Relaxed surfaces of MgO2Sr2Cl2 (I4/mmm)

Miller indices refer to the conventional cell with roughly a = 4.0 Å, c = 15.1 Å. A slab's termination, or an adsorbate's site, needn't be the most stable one. Unless it was free, the lattice is the bulk crystal's, which may come from another functional.

A (001) slab (4 Cl, 2 Mg, 4 O and 4 Sr atoms), relaxed in r2SCAN+rVV10:
14
Lattice="4.0637 0 0 0 4.0637 0 0 0 28.2993" pbc="T T F"
Cl 0 0 7.662
Sr 2.032 2.032 8.806
Mg 0 0 10.378
O 2.032 0 10.399
O 0 2.032 10.399
Sr 2.032 2.032 12.014
Cl 0 0 13.105
Cl 2.032 2.032 15.194
Sr 0 0 16.285
O 2.032 0 17.901
O 0 2.032 17.901
Mg 2.032 2.032 17.921
Sr 0 0 19.493
Cl 2.032 2.032 20.638
